Relaxed structures from a DFT study of one In atom on free-standing monolayer 1H-MoS2 with a vacancy of one Mo and three of its S neighbours (cut from the upper face)

They can include metastable forms and reference structures, such as a clean host or a free molecule. Learned potentials proposed many of the starting structures, and made any amorphous part.

A slab (InMo26S51, net moment 1 μB), relaxed in r2SCAN+rVV10:
78
Lattice="14.2758 8.2421 0 -14.2758 8.2421 0 0 0 17" pbc="T T F"
S 11.111 10.061 6.341
S -1.617 4.613 6.353
S 1.621 4.616 6.364
S 4.76 4.562 6.431
S -3.193 7.319 6.442
S 3.185 7.333 6.442
S 6.336 7.323 6.442
S 9.499 7.323 6.375
S -0.003 7.351 6.415
S -11.106 9.981 6.406
S -7.94 10.053 6.444
S -4.767 10.053 6.449
S -6.344 12.805 6.435
S -3.131 12.788 6.423
S 0.037 12.821 6.434
S 0.048 1.76 6.458
S -4.779 4.555 6.453
S -9.555 7.29 6.453
S -6.357 7.3 6.461
S -1.593 10.066 6.454
S 1.588 10.073 6.453
S 4.76 10.081 6.465
S 7.93 10.076 6.46
S 6.318 12.817 6.487
S 3.136 12.856 6.479
S -1.259 15.675 6.961
Mo -1.526 2.771 7.809
Mo 1.545 2.796 7.845
Mo -0.002 5.489 7.932
Mo 11.098 8.204 7.856
Mo 4.736 2.733 7.979
Mo -6.35 5.475 8.027
Mo -3.174 5.475 7.986
Mo 3.175 5.487 7.984
Mo 6.343 5.486 7.99
Mo -11.105 8.218 8.022
Mo -7.946 8.225 8.004
Mo -4.769 8.225 8.011
Mo -1.594 8.227 7.992
Mo 1.587 8.232 7.995
Mo 4.761 8.239 8.011
Mo 7.936 8.227 7.993
Mo -6.351 10.975 7.998
Mo -3.185 10.97 8.013
Mo -0.004 10.974 8.012
Mo 3.165 10.987 8.016
Mo 6.346 10.98 8.029
Mo 9.558 10.957 7.986
Mo -4.732 13.735 7.967
Mo -1.58 13.666 7.977
Mo 1.528 13.724 8.04
Mo 4.719 13.743 8.037
S -13.084 7.573 8.959
S -2.963 1.731 9.452
S 3.038 1.849 9.504
S -1.536 4.507 9.478
S 1.532 4.544 9.497
S 4.753 4.558 9.541
S -0.005 7.292 9.527
S 9.594 7.326 9.503
S -7.957 10.071 9.546
S -6.327 12.825 9.531
S -4.733 4.536 9.554
S -6.356 7.315 9.572
S -3.171 7.297 9.554
S 3.168 7.306 9.554
S 6.357 7.312 9.556
S -9.562 7.359 9.581
S -1.593 10.048 9.562
S 7.973 10.05 9.555
S -4.774 10.06 9.566
S 1.58 10.052 9.561
S 4.754 10.066 9.578
S -3.176 12.836 9.552
S -0.048 12.83 9.589
S 3.093 12.83 9.581
S 6.328 12.814 9.585
In 0.146 1.997 10.659

A slab (InMo26S51, net moment 1 μB), relaxed in r2SCAN+rVV10:
78
Lattice="14.2758 8.2421 0 -14.2758 8.2421 0 0 0 17" pbc="T T F"
S 11.085 10.075 5.934
S -1.618 4.587 5.962
S 1.628 4.588 5.988
S -3.19 7.32 6.042
S -0.001 7.33 6.025
S 3.183 7.33 6.048
S 6.337 7.327 6.045
S 9.504 7.333 5.977
S -11.093 9.998 6.045
S -6.339 12.811 6.042
S -3.133 12.785 6.02
S 0.043 12.82 6.038
S -4.787 4.567 6.054
S 4.766 4.565 6.052
S -9.563 7.301 6.069
S -6.364 7.313 6.067
S -7.936 10.065 6.059
S -4.765 10.056 6.054
S -1.589 10.063 6.055
S 1.586 10.068 6.055
S 4.751 10.083 6.067
S 7.919 10.081 6.057
S 6.312 12.822 6.088
S 3.141 12.863 6.078
S 0.07 1.641 6.289
S -1.28 15.646 6.52
Mo -1.581 2.748 7.433
Mo 1.58 2.796 7.503
Mo -0.001 5.469 7.547
Mo 11.103 8.24 7.452
Mo -6.357 5.484 7.628
Mo -3.175 5.479 7.586
Mo 3.176 5.495 7.601
Mo 6.351 5.495 7.599
Mo -11.106 8.235 7.634
Mo -7.943 8.241 7.618
Mo -4.765 8.228 7.615
Mo -1.593 8.223 7.594
Mo 1.586 8.229 7.599
Mo 4.759 8.241 7.615
Mo 7.936 8.234 7.592
Mo -9.516 10.983 7.612
Mo -6.34 10.982 7.61
Mo -3.181 10.971 7.614
Mo -0.003 10.972 7.613
Mo 3.158 10.991 7.618
Mo 6.339 10.984 7.628
Mo 9.54 10.967 7.588
Mo -4.724 13.742 7.57
Mo -1.584 13.664 7.571
Mo 1.536 13.729 7.635
Mo 4.717 13.74 7.644
S 1.225 15.774 8.729
S -3.006 1.742 9.071
S -1.554 4.49 9.081
S 1.542 4.554 9.124
S 7.961 4.595 9.139
S -0.008 7.282 9.13
S 9.605 7.342 9.094
S 3.077 1.867 9.159
S -4.739 4.548 9.154
S 4.763 4.579 9.158
S -9.547 7.343 9.193
S -6.35 7.319 9.177
S -3.167 7.295 9.157
S 3.168 7.314 9.165
S 6.362 7.323 9.16
S -1.59 10.046 9.162
S -7.931 10.081 9.169
S -4.761 10.062 9.172
S 1.577 10.051 9.164
S 4.748 10.069 9.179
S 7.961 10.055 9.156
S -3.171 12.838 9.153
S -0.047 12.831 9.187
S 3.088 12.832 9.187
S 6.33 12.812 9.188
In -11.686 7.901 11.066

A slab (InMo26S51, net moment 1 μB), relaxed in r2SCAN+rVV10:
78
Lattice="14.2758 8.2421 0 -14.2758 8.2421 0 0 0 17" pbc="T T F"
S -3.192 1.845 5.94
S -1.611 4.59 5.974
S 1.631 4.581 6.005
S -3.186 7.329 6.049
S 0.003 7.33 6.037
S 6.337 7.339 6.048
S 9.5 7.345 5.977
S -11.088 10.018 6.041
S -6.342 12.82 6.04
S -3.143 12.787 6.013
S 0.051 12.835 6.041
S -7.961 4.597 6.096
S -4.783 4.58 6.062
S 4.766 4.58 6.055
S -9.568 7.317 6.078
S -6.363 7.324 6.073
S 3.183 7.339 6.055
S -7.931 10.074 6.06
S -4.762 10.062 6.057
S -1.584 10.07 6.058
S 1.587 10.077 6.06
S 4.752 10.094 6.072
S 7.919 10.096 6.062
S 3.151 12.875 6.081
S 0.079 1.597 6.39
S -1.319 15.631 6.44
Mo -1.586 2.749 7.446
Mo 11.103 8.247 7.45
Mo 1.617 2.793 7.537
Mo -4.735 2.736 7.595
Mo 4.762 2.752 7.614
Mo -6.354 5.497 7.635
Mo -3.172 5.489 7.595
Mo 0.005 5.467 7.562
Mo 3.179 5.506 7.609
Mo 6.353 5.505 7.6
Mo -4.764 8.237 7.621
Mo -1.59 8.232 7.601
Mo 1.588 8.237 7.608
Mo 7.937 8.246 7.595
Mo -11.122 8.266 7.633
Mo -7.943 8.251 7.622
Mo 4.761 8.252 7.62
Mo -6.338 10.992 7.609
Mo -3.178 10.98 7.613
Mo -0.001 10.985 7.616
Mo 3.158 10.999 7.622
Mo 6.339 10.999 7.635
Mo -1.599 13.683 7.553
Mo 1.545 13.746 7.631
Mo -4.728 13.75 7.566
Mo -9.553 5.517 7.653
S -13.054 7.541 8.757
S -3.011 1.744 9.079
S -1.555 4.494 9.091
S 1.557 4.562 9.14
S 7.962 4.605 9.139
S -0.005 7.288 9.139
S 9.607 7.348 9.093
S -3.171 12.853 9.147
S 3.106 1.867 9.171
S -7.943 4.586 9.196
S -4.736 4.559 9.162
S 4.769 4.589 9.162
S -6.351 7.333 9.184
S -3.165 7.307 9.164
S 3.172 7.326 9.172
S 6.365 7.332 9.163
S -9.568 7.376 9.196
S -7.928 10.092 9.169
S -4.759 10.075 9.174
S -1.588 10.06 9.165
S 1.575 10.062 9.169
S 4.749 10.079 9.183
S 7.96 10.067 9.162
S 3.097 12.846 9.193
S -0.056 12.857 9.181
In -11.826 6.857 11.06

A slab (InMo26S51, net moment 1 μB), relaxed in r2SCAN+rVV10:
78
Lattice="14.2758 8.2421 0 -14.2758 8.2421 0 0 0 17" pbc="T T F"
S -3.163 1.85 6.339
S -1.597 4.615 6.374
S 1.632 4.578 6.422
S 7.904 4.588 6.414
S -3.178 7.355 6.441
S 0.01 7.353 6.434
S 3.182 7.363 6.449
S 6.336 7.367 6.441
S 9.469 7.356 6.352
S -11.089 10.061 6.433
S -4.762 10.079 6.441
S -1.574 10.1 6.431
S 1.595 10.111 6.444
S -3.191 12.793 6.363
S 0.075 12.891 6.406
S -7.945 4.624 6.487
S -4.766 4.598 6.459
S 4.758 4.608 6.453
S -6.355 7.34 6.464
S -9.57 7.36 6.479
S -7.933 10.092 6.452
S 4.771 10.117 6.461
S 7.937 10.123 6.452
S 3.18 12.892 6.453
S -1.503 15.583 6.457
S 0.067 1.515 6.957
Mo 11.109 8.199 7.808
Mo -1.654 13.768 7.845
Mo -1.561 2.788 7.855
Mo 9.517 5.519 7.931
Mo -4.714 2.747 7.985
Mo 1.647 2.796 7.976
Mo 4.767 2.778 8.011
Mo -9.546 5.546 8.037
Mo -6.34 5.517 8.029
Mo -3.16 5.517 7.992
Mo 0.011 5.49 7.966
Mo 3.179 5.534 8.012
Mo 6.349 5.528 7.991
Mo -11.125 8.318 8.039
Mo -7.936 8.269 8.015
Mo -4.758 8.261 8.01
Mo -1.583 8.267 7.99
Mo 1.591 8.274 7.997
Mo 4.763 8.279 8.01
Mo 7.942 8.273 7.985
Mo -6.34 11.014 7.993
Mo -3.169 11.01 7.984
Mo -0.003 11.036 7.979
Mo 3.175 11.031 8.004
Mo 6.354 11.024 8.027
Mo 1.603 13.771 8.023
S -13.104 7.565 8.961
S -1.552 4.531 9.501
S 7.954 4.62 9.526
S 0.001 7.327 9.53
S 9.6 7.339 9.477
S 11.29 9.962 9.451
S -1.575 10.108 9.541
S 1.571 10.117 9.545
S -3.175 12.905 9.496
S -0.087 12.949 9.504
S 3.137 1.888 9.588
S -7.937 4.616 9.585
S -4.721 4.573 9.554
S 1.567 4.594 9.551
S 4.773 4.617 9.56
S -3.158 7.341 9.555
S -9.568 7.41 9.58
S -6.344 7.354 9.577
S 3.172 7.365 9.565
S 6.366 7.359 9.553
S -7.919 10.109 9.56
S -4.748 10.107 9.553
S 4.758 10.109 9.572
S 7.976 10.093 9.553
S 3.118 12.863 9.581
In -1.678 15.379 10.661

A slab (InMo26S51, net moment 1 μB), relaxed in r2SCAN+rVV10:
78
Lattice="14.2758 8.2421 0 -14.2758 8.2421 0 0 0 17" pbc="T T F"
In -13.004 7.51 6.363
S -3.204 1.85 7.37
S -1.613 4.588 7.415
S 9.496 7.345 7.415
S -7.958 4.595 7.531
S -4.785 4.582 7.497
S 1.627 4.576 7.454
S 4.756 4.574 7.497
S 7.929 4.578 7.478
S -9.577 7.31 7.525
S -6.365 7.32 7.509
S -3.187 7.331 7.485
S 0 7.329 7.479
S 3.179 7.338 7.494
S 6.333 7.337 7.485
S -11.111 9.997 7.494
S -7.939 10.07 7.497
S -4.765 10.062 7.494
S -1.583 10.077 7.497
S 1.585 10.082 7.498
S 4.754 10.094 7.509
S 7.915 10.095 7.497
S -3.148 12.787 7.454
S 0.063 12.864 7.494
S 3.157 12.88 7.524
S 0.082 1.583 7.863
S -1.333 15.619 7.858
Mo -1.607 2.745 8.887
Mo 11.095 8.261 8.886
Mo -4.74 2.737 9.028
Mo 1.622 2.8 9.001
Mo -3.174 5.491 9.031
Mo 0.001 5.465 9.005
Mo 6.347 5.503 9.037
Mo 9.543 5.509 9.004
Mo -1.592 8.236 9.038
Mo 1.586 8.243 9.045
Mo 7.934 8.245 9.03
Mo -6.346 10.99 9.044
Mo -1.612 13.679 9.001
Mo -9.546 5.511 9.092
Mo -6.355 5.494 9.071
Mo 3.173 5.506 9.052
Mo -11.138 8.227 9.108
Mo -7.949 8.246 9.059
Mo -4.767 8.237 9.056
Mo 4.759 8.252 9.056
Mo -9.522 10.984 9.053
Mo -3.182 10.984 9.052
Mo 0.002 10.996 9.053
Mo 3.16 11.003 9.059
Mo 6.34 10.998 9.071
Mo 1.581 13.773 9.107
S -12.998 7.504 10.268
S -3.023 1.745 10.52
S -1.564 4.494 10.531
S 9.603 7.35 10.53
S 3.102 1.863 10.618
S -7.938 4.583 10.636
S -4.738 4.559 10.598
S 1.554 4.576 10.594
S 4.765 4.583 10.6
S 7.955 4.602 10.576
S -6.355 7.331 10.62
S -3.169 7.31 10.6
S -0.008 7.294 10.576
S 3.17 7.332 10.61
S 6.361 7.331 10.6
S -9.556 7.369 10.637
S -7.936 10.085 10.606
S -4.765 10.073 10.61
S -1.586 10.066 10.6
S 1.574 10.072 10.607
S 4.75 10.08 10.619
S 7.958 10.066 10.598
S 3.116 12.834 10.637
S -3.185 12.851 10.593
S -0.061 12.865 10.619

A slab (InMo26S51, net moment 1 μB), relaxed in r2SCAN+rVV10:
78
Lattice="14.2758 8.2421 0 -14.2758 8.2421 0 0 0 17" pbc="T T F"
In -1.204 2.642 5.87
S -1.592 4.644 7.894
S 1.65 4.586 7.928
S 9.487 7.319 7.922
S -11.07 10.036 7.946
S 11.101 10.047 7.873
S -4.783 4.573 7.986
S 4.781 4.58 7.99
S -9.551 7.321 8.002
S -6.349 7.317 8.006
S -3.183 7.335 7.991
S 0.018 7.349 7.976
S 3.193 7.338 7.997
S 6.34 7.333 7.995
S -7.915 10.067 7.995
S -4.754 10.062 8.004
S -1.58 10.067 8.008
S 1.598 10.077 8.005
S 4.762 10.088 8.013
S 7.92 10.083 8
S -6.336 12.812 7.99
S -3.132 12.785 7.974
S 0.039 12.821 7.977
S 6.315 12.834 8.029
S 3.142 12.864 8.021
S 0.084 1.701 8.083
S -1.313 15.653 8.45
Mo -1.548 2.786 9.358
Mo 1.619 2.782 9.444
Mo 11.081 8.187 9.406
Mo -4.724 2.73 9.515
Mo -3.171 5.482 9.523
Mo 0.023 5.478 9.487
Mo 3.186 5.497 9.541
Mo 6.357 5.499 9.547
Mo -1.581 8.227 9.544
Mo 7.938 8.237 9.542
Mo -11.107 8.278 9.549
Mo -9.507 10.988 9.536
Mo -4.731 13.74 9.522
Mo -1.58 13.667 9.518
Mo -9.558 5.522 9.578
Mo -6.348 5.49 9.564
Mo -7.934 8.24 9.553
Mo -4.76 8.232 9.562
Mo 1.6 8.238 9.551
Mo 4.767 8.248 9.564
Mo -6.335 10.984 9.555
Mo -3.173 10.973 9.567
Mo 0.007 10.98 9.561
Mo 3.173 10.998 9.564
Mo 6.347 10.995 9.571
Mo 1.535 13.734 9.574
S -13.11 7.604 10.393
S -2.979 1.744 10.976
S -1.534 4.5 11.022
S 3.097 1.865 11.079
S -4.728 4.543 11.089
S 1.558 4.543 11.059
S -7.946 4.592 11.124
S 4.769 4.574 11.099
S -6.35 7.32 11.12
S -3.162 7.294 11.101
S 0.009 7.286 11.079
S 3.178 7.315 11.112
S 6.365 7.328 11.111
S 9.59 7.33 11.062
S -9.573 7.387 11.117
S -7.933 10.076 11.103
S -4.758 10.064 11.122
S -1.578 10.051 11.114
S 1.592 10.063 11.114
S 4.762 10.081 11.127
S 7.978 10.07 11.095
S -6.318 12.833 11.091
S -3.168 12.843 11.104
S -0.039 12.847 11.13
S 3.097 12.851 11.123

A slab (InMo26S51, net moment 1 μB), relaxed in r2SCAN+rVV10:
78
Lattice="14.2758 8.2421 0 -14.2758 8.2421 0 0 0 17" pbc="T T F"
In -1.133 0.923 5.938
S -3.169 1.836 7.808
S 9.457 7.322 7.814
S -3.167 12.759 7.846
S -4.782 4.587 7.928
S -1.605 4.606 7.852
S 1.627 4.564 7.901
S 4.757 4.581 7.929
S -9.58 7.336 7.949
S -6.364 7.321 7.937
S -3.188 7.33 7.92
S 0.005 7.325 7.915
S 3.18 7.332 7.927
S 6.33 7.337 7.912
S -11.091 10.04 7.904
S -7.934 10.067 7.927
S -4.768 10.053 7.917
S -1.583 10.06 7.91
S 1.596 10.067 7.917
S 4.761 10.086 7.93
S 7.92 10.099 7.918
S -6.364 12.805 7.893
S 0.05 12.819 7.866
S 3.157 12.857 7.925
S -7.963 4.601 7.955
S -1.497 15.545 7.984
S 0.06 1.545 8.411
Mo -1.568 2.802 9.347
Mo 11.071 8.181 9.279
Mo -4.736 2.737 9.449
Mo 0.003 5.471 9.45
Mo 7.938 8.244 9.449
Mo -4.745 13.738 9.404
Mo -1.619 13.692 9.351
Mo 1.658 2.787 9.457
Mo 4.765 2.75 9.483
Mo -6.356 5.497 9.498
Mo -3.173 5.495 9.47
Mo 3.177 5.507 9.49
Mo 6.351 5.502 9.465
Mo -7.945 8.244 9.488
Mo -4.769 8.237 9.486
Mo -1.591 8.235 9.469
Mo 1.589 8.241 9.477
Mo -11.133 8.293 9.508
Mo 4.761 8.251 9.485
Mo -6.342 10.987 9.47
Mo -3.178 10.981 9.461
Mo 0 10.988 9.454
Mo 3.168 10.996 9.476
Mo 6.341 10.998 9.492
Mo 1.557 13.728 9.476
Mo 4.71 13.762 9.504
S 1.131 15.794 10.332
S 11.259 9.951 10.907
S -4.742 4.55 11.026
S -1.565 4.524 10.996
S 1.564 4.575 11.036
S 4.776 4.588 11.035
S 7.963 4.598 10.997
S -3.172 7.317 11.034
S -0.004 7.304 11.014
S 3.175 7.336 11.044
S 6.37 7.333 11.025
S 9.602 7.319 10.951
S -7.923 10.082 11.035
S -4.755 10.081 11.033
S -1.582 10.075 11.018
S 1.574 10.08 11.025
S 4.754 10.083 11.045
S 7.967 10.068 11.018
S 3.089 12.84 11.043
S -3.165 12.871 10.976
S -0.081 12.879 10.993
S 3.137 1.858 11.062
S -6.357 7.328 11.052
S -9.583 7.38 11.051
S 6.32 12.832 11.051

A slab (InMo26S51, net moment 1 μB), relaxed in r2SCAN+rVV10:
78
Lattice="14.2758 8.2421 0 -14.2758 8.2421 0 0 0 17" pbc="T T F"
S -3.177 1.84 6.915
S -1.582 4.541 6.925
S 1.617 4.572 6.944
S 9.512 7.336 6.899
S -3.15 12.803 6.935
S -7.956 4.597 6.979
S -4.765 4.587 6.957
S 4.754 4.584 6.967
S 7.931 4.582 6.955
S -9.561 7.322 6.964
S -6.347 7.332 6.961
S -3.167 7.32 6.963
S 0.001 7.32 6.965
S 3.17 7.329 6.971
S 6.337 7.335 6.957
S -11.094 10.015 6.963
S -7.933 10.086 6.962
S -4.75 10.074 6.967
S -1.582 10.082 6.972
S 1.574 10.082 6.971
S 4.746 10.088 6.964
S 7.919 10.087 6.954
S 0.048 12.866 6.962
S 3.143 12.88 6.974
S -1.508 15.54 6.965
S 0.105 1.66 7.104
Mo 11.079 8.239 8.432
Mo -1.576 2.724 8.46
Mo -4.764 2.753 8.502
Mo 1.589 2.784 8.469
Mo 4.759 2.76 8.522
Mo -9.549 5.519 8.535
Mo -6.348 5.503 8.52
Mo -3.157 5.475 8.51
Mo 0 5.461 8.503
Mo 3.17 5.497 8.534
Mo 6.346 5.504 8.513
Mo 9.539 5.514 8.488
Mo -7.937 8.247 8.511
Mo -4.754 8.24 8.52
Mo -1.586 8.239 8.519
Mo 1.584 8.243 8.524
Mo 7.94 8.243 8.502
Mo 4.756 8.251 8.521
Mo -6.338 10.994 8.516
Mo -3.169 10.998 8.529
Mo -0.009 11.005 8.527
Mo 3.161 11.009 8.518
Mo 6.335 10.997 8.52
Mo -1.613 13.736 8.468
Mo -11.066 8.25 8.569
Mo 1.585 13.737 8.573
In 13.684 8.378 9.323
S 9.57 7.334 10.044
S -12.733 7.394 10.005
S 11.124 10.051 10.037
S 3.112 1.876 10.071
S -1.556 4.505 10.057
S -7.941 4.589 10.076
S -4.753 4.576 10.066
S 1.551 4.557 10.076
S 4.769 4.587 10.082
S 7.95 4.598 10.055
S -6.347 7.334 10.072
S -3.165 7.308 10.071
S -0.005 7.303 10.064
S 3.171 7.333 10.083
S 6.358 7.336 10.068
S -9.513 7.367 10.099
S -7.931 10.085 10.069
S -4.756 10.077 10.078
S -1.585 10.074 10.083
S 1.574 10.083 10.075
S 4.749 10.085 10.075
S 7.934 10.074 10.062
S 3.131 12.822 10.101
S -3.17 12.876 10.063
S -0.065 12.881 10.076

A slab (InMo26S51, net moment 1 μB), relaxed in r2SCAN+rVV10:
78
Lattice="14.2758 8.2421 0 -14.2758 8.2421 0 0 0 17" pbc="T T F"
S 0.047 1.938 6.85
S -1.657 15.473 6.845
S -3.21 1.854 6.873
S -1.62 4.621 6.917
S 1.65 4.617 6.941
S 9.464 7.334 6.916
S -3.173 12.747 6.94
S -4.777 4.58 7.025
S 4.775 4.58 7.013
S -9.539 7.313 7.021
S -6.35 7.314 7.043
S -3.184 7.327 7.023
S 0.008 7.342 6.998
S 3.192 7.34 7.026
S 6.338 7.336 7.022
S -11.053 10.04 6.956
S -4.761 10.05 7.026
S -7.918 10.063 7.018
S -1.579 10.058 7.013
S 1.602 10.067 7.018
S 4.766 10.085 7.043
S 7.921 10.089 7.024
S -6.354 12.806 6.997
S 0.054 12.793 6.955
S 3.173 12.846 7.021
S -7.943 4.586 7.055
In 0.737 16.056 7.068
Mo -1.566 2.759 8.362
Mo 1.615 2.782 8.424
Mo 11.103 8.219 8.361
Mo -1.602 13.695 8.423
Mo -4.726 2.728 8.544
Mo 0.008 5.468 8.505
Mo -11.128 8.261 8.544
Mo -4.732 13.743 8.504
Mo 1.557 13.748 8.544
Mo -9.55 5.513 8.595
Mo -6.345 5.489 8.603
Mo -3.16 5.481 8.558
Mo 3.179 5.496 8.565
Mo 6.355 5.498 8.568
Mo -7.946 8.24 8.581
Mo -4.76 8.233 8.594
Mo -1.584 8.232 8.568
Mo 1.593 8.239 8.574
Mo 4.766 8.248 8.594
Mo 7.95 8.238 8.557
Mo -9.512 10.984 8.556
Mo -6.339 10.985 8.573
Mo -3.17 10.983 8.565
Mo 0.007 10.987 8.556
Mo 3.167 11.003 8.582
Mo 6.35 10.993 8.603
S -13.036 7.526 9.799
S -2.976 1.718 9.974
S -1.533 4.47 10.04
S 9.639 7.334 10.038
S 3.073 1.859 10.077
S -4.723 4.543 10.126
S 1.548 4.52 10.065
S 4.766 4.569 10.121
S -3.157 7.3 10.133
S 0.002 7.281 10.099
S 3.17 7.315 10.139
S 6.376 7.326 10.132
S -9.591 7.372 10.132
S -7.94 10.079 10.13
S -4.75 10.082 10.138
S -1.575 10.072 10.121
S 1.577 10.079 10.13
S 7.98 10.061 10.126
S -6.305 12.842 10.099
S -3.14 12.883 10.064
S -0.073 12.893 10.077
S 3.095 12.862 10.132
S -7.947 4.588 10.155
S -6.355 7.326 10.152
S 4.754 10.083 10.152

A slab (InMo26S51, net moment 1 μB), relaxed in r2SCAN+rVV10:
78
Lattice="14.2758 8.2421 0 -14.2758 8.2421 0 0 0 17" pbc="T T F"
S 3.208 1.853 6.946
S -1.609 4.602 6.935
S 9.468 7.332 6.916
S 12.666 7.314 6.862
S 11.076 10.086 6.892
S -3.195 12.776 6.915
S -0.004 12.793 6.89
S 3.182 12.79 6.934
S 0.003 1.729 7.006
S -7.927 4.581 7.014
S -4.767 4.582 7.011
S 1.611 4.571 6.959
S 4.763 4.579 7.025
S 7.909 4.567 7.003
S -6.345 7.33 7.031
S -3.177 7.332 7.025
S 0.003 7.329 7.014
S 3.174 7.325 7.031
S 6.332 7.329 7.023
S -12.784 7.386 7.021
S -9.512 7.353 6.959
S -7.929 10.078 7.025
S -4.764 10.062 7.023
S -1.578 10.065 7.007
S 1.584 10.066 7.011
S 4.76 10.067 7.025
S 7.927 10.086 7.007
Mo -1.56 2.746 8.383
Mo 11.107 8.205 8.367
Mo -1.619 13.76 8.363
Mo 1.6 13.76 8.382
Mo -4.733 2.735 8.539
Mo 1.59 2.728 8.453
Mo -9.55 5.517 8.53
Mo 0.002 5.456 8.53
Mo 9.537 5.507 8.504
Mo -11.118 8.256 8.455
Mo 0.001 11.02 8.538
Mo 4.753 2.745 8.572
Mo -6.346 5.494 8.578
Mo -3.163 5.479 8.561
Mo 3.161 5.479 8.574
Mo 6.346 5.498 8.577
Mo -7.95 8.242 8.575
Mo -4.758 8.241 8.59
Mo -1.584 8.241 8.574
Mo 1.584 8.242 8.578
Mo 4.757 8.243 8.59
Mo 7.948 8.243 8.552
Mo -6.341 10.99 8.577
Mo -3.164 11.005 8.551
Mo 3.163 11.006 8.56
Mo 6.344 10.993 8.574
In 0.02 0.035 9.32
S 9.628 7.332 10.043
S 11.252 9.971 10.005
S -3.112 12.915 10.041
S -0.016 13.007 10.002
S 3.077 1.777 10.075
S -1.548 4.473 10.057
S 1.544 4.489 10.084
S -7.965 4.597 10.112
S -4.739 4.551 10.117
S 4.752 4.572 10.133
S 7.969 4.602 10.106
S -9.615 7.336 10.085
S -6.362 7.325 10.138
S -3.161 7.307 10.133
S -0.002 7.289 10.112
S 3.162 7.313 10.138
S 6.372 7.334 10.131
S -7.941 10.072 10.133
S -4.738 10.094 10.131
S -1.571 10.107 10.111
S 1.57 10.107 10.116
S 4.746 10.094 10.133
S 7.965 10.071 10.112
S 3.1 12.907 10.057
